Relaxed crystal structures

CrTa12O33 (C2), relaxed in r2SCAN:
{"group": "C2", "cell": {"a": 22.289, "b": 3.824, "c": 17.732, "beta": 123.4}, "sites": [["Cr", "2b", 0, 0.2504, 0.5], ["Ta", "4c", 0.0828, 0.0009, 0.1198], ["Ta", "4c", 0.2519, 0.0045, 0.3642], ["Ta", "4c", 0.1316, 0.0027, 0.4557], ["Ta", "4c", 0.9635, -0.0017, 0.2132], ["Ta", "4c", 0.7971, -0.002, 0.9717], ["Ta", "4c", 0.6293, 0, 0.7288], ["O", "2a", 0, 0.0011, 0], ["O", "4c", 0.1748, 0.0023, 0.2505], ["O", "4c", 0.3524, 0.006, 0.5092], ["O", "4c", 0.8763, -0.0023, 0.0964], ["O", "4c", 0.0477, 0.0008, 0.3442], ["O", "4c", 0.7062, -0.0046, 0.8467], ["O", "4c", 0.2231, 0.0048, 0.6008], ["O", "4c", 0.5325, -0.014, 0.5917], ["O", "4c", 0.0236, -0.0006, 0.174], ["O", "4c", 0.8524, -0.0004, 0.9252], ["O", "4c", 0.1958, 0.0075, 0.4194], ["O", "4c", 0.6785, 0.0028, 0.6729], ["O", "4c", 0.0666, 0.0165, 0.5114], ["O", "4c", 0.8951, -0.0029, 0.2721], ["O", "4c", 0.7223, -0.0024, 0.0198], ["O", "4c", 0.5507, -0.0016, 0.7686], ["O", "4c", 0.0896, 0.5007, 0.1314]]}

CrTa2O8 (Pnma), relaxed in r2SCAN:
{"group": "Pnma", "cell": {"a": 18.32, "b": 5.523, "c": 6.876}, "sites": [["Ta", "4c", 0.0347, 0.25, 0.3315], ["Ta", "4c", 0.1224, 0.75, 1.0288], ["Cr", "4c", 0.1867, 0.25, 0.6982], ["O", "4b", 0, 0, 0.5], ["O", "8d", 0.0923, 0.4966, 0.1808], ["O", "4c", 0.0429, 0.75, 0.8454], ["O", "8d", 0.1714, 0.4918, 0.8271], ["O", "4c", 0.1335, 0.25, 0.5095], ["O", "4c", 0.2737, 0.25, 0.6287]]}

MnTa15O41 (C2), relaxed in r2SCAN:
{"group": "C2", "cell": {"a": 22.327, "b": 3.821, "c": 20.344, "beta": 114.42}, "sites": [["Mn", "2b", 0, 0.2492, 0.5], ["Ta", "2a", 0, 0.0008, 0], ["Ta", "4c", 0.1345, 0.0012, 0.1923], ["Ta", "4c", 0.2742, 0.0042, 0.3891], ["Ta", "4c", 0.1417, 0.004, 0.4634], ["Ta", "4c", 0.0043, -0.0007, 0.2699], ["Ta", "4c", 0.8694, -0.0004, 0.0764], ["Ta", "4c", 0.7355, -0.0004, 0.8836], ["Ta", "4c", 0.5982, -0.0004, 0.6883], ["O", "2a", 0, 0.5007, 0], ["O", "4c", 0.0682, 0.0013, 0.0998], ["O", "4c", 0.213, 0.0029, 0.2994], ["O", "4c", 0.3519, 0.0055, 0.5084], ["O", "4c", 0.9337, 0.0001, 0.1782], ["O", "4c", 0.7959, -0.0007, 0.9799], ["O", "4c", 0.0695, 0.0041, 0.3777], ["O", "4c", 0.6599, -0.002, 0.7786], ["O", "4c", 0.2073, 0.0041, 0.5803], ["O", "4c", 0.5163, 0.9854, 0.5702], ["O", "4c", 0.0713, -0.0002, 0.242], ["O", "4c", 0.931, -0.0002, 0.0398], ["O", "4c", 0.7943, 0.0005, 0.8422], ["O", "4c", 0.2086, 0.005, 0.4337], ["O", "4c", 0.65, 0, 0.6361], ["O", "4c", 0.0634, 0.016, 0.5115], ["O", "4c", 0.9275, -0.0019, 0.3182], ["O", "4c", 0.7881, -0.0006, 0.1155], ["O", "4c", 0.6498, -0.0004, 0.914], ["O", "4c", 0.5127, -0.0003, 0.7136], ["O", "4c", 0.1406, 0.5012, 0.2055]]}

TaReO6 (R3), relaxed in r2SCAN:
{"group": "R3", "cell": {"a": 5.305, "c": 13.306}, "sites": [["Ta", "3a", 0, 0, 0.008], ["Re", "3a", 0, 0, 0.5036], ["O", "9b", 0.234, 0.3458, 0.0776], ["O", "9b", 0.7688, 0.6585, 0.9055]]}

TaReO6 (P1), relaxed in r2SCAN:
{"group": "P1", "cell": {"a": 5.301, "b": 5.313, "c": 5.366, "alpha": 119.06, "beta": 90.95, "gamma": 119.39}, "sites": [["Ta", "1a", 0, 0, 0], ["Re", "1a", 0.5189, 0.0007, 0.5039], ["O", "1a", 0.2516, 0.9815, 0.2673], ["O", "1a", 0.313, 0.9873, 0.7587], ["O", "1a", 0.361, 0.5478, 0.2707], ["O", "1a", 0.7346, 0.5209, 0.7465], ["O", "1a", 0.7823, 0.0854, 0.2593], ["O", "1a", 0.8562, 0.102, 0.7473]]}

TaReO6 (P21), relaxed in r2SCAN:
{"group": "P2_1", "cell": {"a": 5.217, "b": 5.287, "c": 7.807, "beta": 90.44}, "sites": [["Ta", "2a", 0.2457, 0, 0.2888], ["Re", "2a", 0.252, 0.0019, 0.7816], ["O", "2a", 0.0344, 0.7006, 0.2749], ["O", "2a", 0.0449, 0.7219, 0.7251], ["O", "2a", 0.1921, 0.9927, 0.9997], ["O", "2a", 0.3078, 0.0098, 0.5146], ["O", "2a", 0.4511, 0.2825, 0.7805], ["O", "2a", 0.4722, 0.2928, 0.2191]]}

TaReO6 (P21), relaxed in BEEF-vdW:
{"group": "P2_1", "cell": {"a": 5.317, "b": 5.355, "c": 8.017, "beta": 90.36}, "sites": [["Ta", "2a", 0.2456, 0, 0.2895], ["Re", "2a", 0.2512, 0.0012, 0.7812], ["O", "2a", 0.0273, 0.7076, 0.267], ["O", "2a", 0.0357, 0.7279, 0.7327], ["O", "2a", 0.2083, 0.995, 0.9965], ["O", "2a", 0.2906, 0.0051, 0.5112], ["O", "2a", 0.4576, 0.2736, 0.7716], ["O", "2a", 0.4815, 0.2854, 0.2284]]}

AgTa2Re2O12 (C2), relaxed in r2SCAN:
{"group": "C2", "cell": {"a": 7.608, "b": 7.608, "c": 7.74, "beta": 90.11}, "sites": [["Ag", "2a", 0, 0, 0], ["Ta", "4c", 0.2486, 0.2522, 0.7673], ["Re", "4c", 0.248, 0.7522, 0.7295], ["O", "4c", 0.0057, 0.7763, 0.7276], ["O", "4c", 0.0081, 0.2253, 0.2292], ["O", "4c", 0.2258, 0.5093, 0.7474], ["O", "4c", 0.2273, 0.7561, 0.9908], ["O", "4c", 0.2279, 0.4948, 0.2525], ["O", "4c", 0.2289, 0.2508, 0.4987]]}

TaReO6 (P21), relaxed in r2SCAN:
{"group": "P2_1", "cell": {"a": 5.321, "b": 7.694, "c": 5.202, "beta": 90.13}, "sites": [["Ta", "2a", -0.0008, 0.287, -0.0178], ["Re", "2a", 0.5011, 0.2241, 0.4984], ["O", "2a", 0.0097, 0.5204, 0.068], ["O", "2a", 0.4896, 1.0094, 0.5869], ["O", "2a", 0.6982, 0.3014, 0.7746], ["O", "2a", 0.2268, 0.3005, 0.7003], ["O", "2a", 0.7731, 0.226, 0.297], ["O", "2a", 0.2903, 0.2252, 0.2279]]}

TaReO6 (Cmme), relaxed in r2SCAN:
{"group": "Cmme", "cell": {"a": 7.722, "b": 7.589, "c": 11.425}, "sites": [["Ta", "4c", 0, 0, 0], ["Re", "4g", 0, 0.25, 0.2681], ["O", "4a", 0.25, 0, 0], ["O", "4g", 0, 0.25, 0.9663], ["O", "8m", 0, 0.0606, 0.1778], ["O", "8n", 0.1779, 0.25, 0.3545]]}

TaReO6 (Pc), relaxed in r2SCAN:
{"group": "Pc", "cell": {"a": 7.311, "b": 5.434, "c": 5.486, "beta": 91.45}, "sites": [["Ta", "2a", 0.263, 0.251, 0.015], ["Re", "2a", 0.764, 0.2396, 0.1523], ["O", "2a", 0.3, -0.0022, 0.7896], ["O", "2a", 0.2302, 0.4975, 0.2864], ["O", "2a", 0.7147, 0.0381, 0.7843], ["O", "2a", 0.8139, 0.4189, 0.4026], ["O", "2a", 0.9874, 0.1877, 0.0376], ["O", "2a", 0.541, 0.3351, 0.0579]]}
